Relaxed structures: P63/mmc WS2(0001) on R-3 Ba2BiSbO6(0001)

8 cells of WS2(0001) on 2 of Ba2BiSbO6(0001), with [11-20] along [2-1-10]; the film is strained by −4.2% and −4.2% in the plane and +2.8% along its normal. The learned potential PET-MAD placed the film on the substrate, for up to three pairs of terminations. DFT then relaxed up to 6 Å on each side of the interface, with the rest of the substrate held and the rest of the film rigid, and the same atoms of each slab alone.

The interface (16 Ba, 8 Bi, 48 O, 64 S, 8 Sb and 32 W atoms), relaxed in r2SCAN+rVV10:
176
Lattice="-3.033 5.2533 0 -9.0989 -5.2533 0 0 0 57.6" pbc="T T F"
Bi -6.004 3.459 6.943
O -2.547 -0.086 8.023
Ba -11.791 0.138 8.015
O -4.799 2.128 7.99
O -1.917 2.811 8.034
O -4.634 -2.328 8.059
Ba -6.412 -0.223 8.12
O -8.938 0.157 8.108
O -7.524 -2.722 8.181
Sb -3.047 1.725 9.123
Sb -6.058 -3.494 9.18
Ba -9.156 -1.793 10.174
O -4.293 0.616 10.178
O -1.51 1.133 10.275
O -7.527 1.167 10.284
O -3.391 3.281 10.348
O -6.202 -1.897 10.391
O -10.37 0.749 10.375
Ba -6.063 3.501 10.51
Bi -12.127 -0.004 11.634
Bi -6.08 -0.02 11.66
Ba -6.066 -3.502 12.851
O -8.811 -3.36 12.937
O -10.637 -1.196 12.937
O -4.571 -1.196 12.937
O -7.849 -0.697 12.937
O -1.783 -0.697 12.937
Ba -3.033 1.751 12.851
O -5.778 1.893 12.937
Sb -9.099 -1.751 14.085
Sb -3.033 -1.751 14.085
O -10.349 -2.805 15.234
O -7.561 -2.307 15.234
O -9.387 -0.142 15.234
O -3.321 -0.142 15.234
O -7.316 2.448 15.234
O -4.528 2.947 15.234
Ba -6.066 0 15.319
Ba 0 0 15.319
Bi -6.066 -3.502 16.53
Bi -3.033 1.751 16.53
Ba -9.099 -1.751 17.741
Ba -3.033 -1.751 17.741
O -7.849 -4.199 17.826
O -5.778 -1.609 17.826
O -7.604 0.556 17.826
O -1.538 0.556 17.826
O -4.816 1.054 17.826
O -2.745 3.644 17.826
Sb -6.066 0 18.975
Sb 0 0 18.975
O -9.387 -3.644 20.123
O -7.316 -1.054 20.123
O -10.594 -0.555 20.123
O -4.528 -0.555 20.123
O -6.354 1.609 20.123
O -4.283 4.199 20.123
Ba -6.066 -3.502 20.208
Ba -3.033 1.751 20.208
Bi -9.107 -1.761 21.421
Bi -3.036 -1.726 21.419
Ba -6.065 0.036 22.489
O -4.932 -2.411 22.636
O -8.786 0.159 22.711
O -2.917 0.154 22.664
O -1.75 2.748 22.678
O -7.672 -2.973 22.769
Ba -12.1 0.007 22.83
O -4.59 2.401 22.804
Sb -6.064 -3.476 23.864
Sb -3.03 1.751 23.883
O -7.276 1.466 24.844
O -6.514 -1.649 24.858
O -1.558 0.97 24.878
Ba -9.406 -1.889 25.042
O -4.415 0.605 24.994
O -3.14 3.34 24.987
Ba -2.608 -1.483 25.055
O -10.126 0.73 25.081
Bi -6.173 0.079 25.94
S -9.198 -3.415 28.56
S -6.167 -3.418 28.568
S -10.713 -0.791 28.558
S -7.705 -0.802 28.594
S -4.638 -0.806 28.597
S -1.622 -0.794 28.569
S -3.137 1.833 28.562
S -6.171 1.854 28.598
W -7.684 -2.551 30.192
W -4.661 -2.548 30.209
W -9.21 0.089 30.191
W -6.17 0.083 30.19
W -3.131 0.09 30.193
W -0.101 0.084 30.17
W -4.644 2.712 30.194
W -1.62 2.711 30.175
S -9.207 -3.423 31.791
S -6.176 -3.423 31.814
S -10.725 -0.794 31.792
S -7.689 -0.793 31.801
S -4.652 -0.786 31.808
S -1.611 -0.786 31.797
S -6.164 1.832 31.808
S -3.128 1.839 31.801
S -7.683 -4.292 35.05
S -9.199 -1.665 35.05
S -6.167 -1.665 35.05
S -3.134 -1.665 35.05
S -7.683 0.961 35.05
S -4.65 0.961 35.05
S -1.617 0.961 35.05
S -3.133 3.588 35.05
W -7.683 -2.541 36.659
W -4.65 -2.541 36.659
W -9.2 0.086 36.659
W -6.167 0.086 36.659
W -3.134 0.086 36.659
W -0.101 0.086 36.659
W -4.65 2.712 36.659
W -1.617 2.712 36.659
S -7.683 -4.291 38.269
S -9.2 -1.665 38.269
S -6.167 -1.665 38.269
S -3.134 -1.665 38.269
S -7.683 0.962 38.269
S -4.65 0.962 38.269
S -1.617 0.962 38.269
S -3.134 3.589 38.269
S -7.686 -2.541 41.435
S -4.653 -2.541 41.435
S -9.203 0.086 41.435
S -6.17 0.086 41.435
S -3.137 0.086 41.435
S -0.104 0.086 41.435
S -4.653 2.713 41.435
S -1.62 2.713 41.435
W -7.687 -4.292 43.044
W -9.203 -1.665 43.044
W -6.17 -1.665 43.044
W -3.137 -1.665 43.044
W -7.687 0.962 43.044
W -4.654 0.962 43.044
W -1.621 0.962 43.044
W -3.137 3.588 43.044
S -7.685 -2.541 44.652
S -4.652 -2.541 44.652
S -9.202 0.086 44.652
S -6.169 0.086 44.652
S -3.136 0.086 44.652
S -0.103 0.086 44.652
S -4.652 2.713 44.652
S -1.619 2.712 44.652
S -7.677 -4.284 47.728
S -9.193 -1.657 47.728
S -6.16 -1.657 47.728
S -3.127 -1.657 47.728
S -7.676 0.97 47.728
S -4.644 0.97 47.728
S -1.611 0.97 47.728
S -3.127 3.596 47.728
W -7.677 -2.534 49.339
W -4.644 -2.534 49.339
W -9.194 0.093 49.339
W -6.16 0.093 49.339
W -3.128 0.093 49.339
W -0.095 0.093 49.339
W -4.644 2.72 49.339
W -1.611 2.72 49.339
S -7.676 -4.284 50.951
S -9.192 -1.657 50.951
S -6.159 -1.657 50.951
S -3.126 -1.657 50.951
S -7.676 0.969 50.951
S -4.643 0.969 50.951
S -1.61 0.969 50.951
S -3.126 3.596 50.951

The strained slab of P63/mmc WS2(0001) alone (64 S and 32 W atoms), relaxed in r2SCAN+rVV10:
96
Lattice="-3.033 5.2533 0 -9.0989 -5.2533 0 0 0 35.84" pbc="T T F"
S -9.196 -3.395 6.689
S -6.162 -3.395 6.689
S -10.712 -0.77 6.689
S -7.679 -0.769 6.689
S -4.646 -0.769 6.689
S -1.613 -0.769 6.689
S -6.163 1.858 6.689
S -3.129 1.858 6.689
W -7.679 -2.52 8.3
W -4.646 -2.52 8.301
W -9.196 0.107 8.3
W -6.163 0.107 8.3
W -3.13 0.107 8.3
W -0.097 0.107 8.3
W -4.646 2.733 8.3
W -1.613 2.733 8.301
S -9.195 -3.396 9.911
S -6.163 -3.396 9.911
S -10.712 -0.768 9.911
S -7.68 -0.769 9.911
S -4.646 -0.768 9.911
S -1.613 -0.769 9.911
S -6.162 1.858 9.911
S -3.13 1.857 9.911
S -7.677 -4.271 13.088
S -9.193 -1.644 13.088
S -6.16 -1.644 13.088
S -3.127 -1.644 13.088
S -7.677 0.983 13.088
S -4.644 0.983 13.088
S -1.611 0.983 13.088
S -3.127 3.609 13.088
W -7.677 -2.52 14.697
W -4.644 -2.52 14.697
W -9.194 0.107 14.697
W -6.16 0.107 14.697
W -3.128 0.107 14.697
W -0.095 0.107 14.697
W -4.644 2.733 14.697
W -1.611 2.734 14.697
S -7.677 -4.27 16.307
S -9.194 -1.643 16.307
S -6.161 -1.643 16.307
S -3.128 -1.643 16.307
S -7.677 0.983 16.307
S -4.644 0.983 16.307
S -1.611 0.983 16.307
S -3.128 3.61 16.307
S -7.68 -2.519 19.473
S -4.647 -2.519 19.473
S -9.197 0.107 19.473
S -6.163 0.107 19.473
S -3.131 0.107 19.473
S -0.098 0.107 19.473
S -4.647 2.734 19.473
S -1.614 2.734 19.473
W -7.681 -4.27 21.081
W -9.197 -1.644 21.081
W -6.164 -1.644 21.081
W -3.131 -1.644 21.081
W -7.681 0.983 21.081
W -4.648 0.983 21.081
W -1.615 0.983 21.081
W -3.131 3.61 21.081
S -7.679 -2.519 22.689
S -4.646 -2.519 22.689
S -9.196 0.107 22.689
S -6.163 0.107 22.689
S -3.13 0.107 22.689
S -0.097 0.107 22.689
S -4.646 2.734 22.689
S -1.613 2.734 22.689
S -7.67 -4.263 25.766
S -9.187 -1.636 25.766
S -6.154 -1.636 25.766
S -3.121 -1.636 25.766
S -7.67 0.991 25.766
S -4.637 0.991 25.766
S -1.605 0.991 25.766
S -3.121 3.617 25.766
W -7.671 -2.512 27.377
W -4.638 -2.513 27.377
W -9.187 0.114 27.377
W -6.154 0.114 27.377
W -3.121 0.114 27.377
W -0.088 0.114 27.377
W -4.638 2.741 27.377
W -1.605 2.741 27.377
S -7.67 -4.263 28.989
S -9.186 -1.636 28.989
S -6.153 -1.636 28.989
S -3.12 -1.636 28.989
S -7.669 0.991 28.989
S -4.636 0.991 28.989
S -1.604 0.991 28.989
S -3.12 3.617 28.989
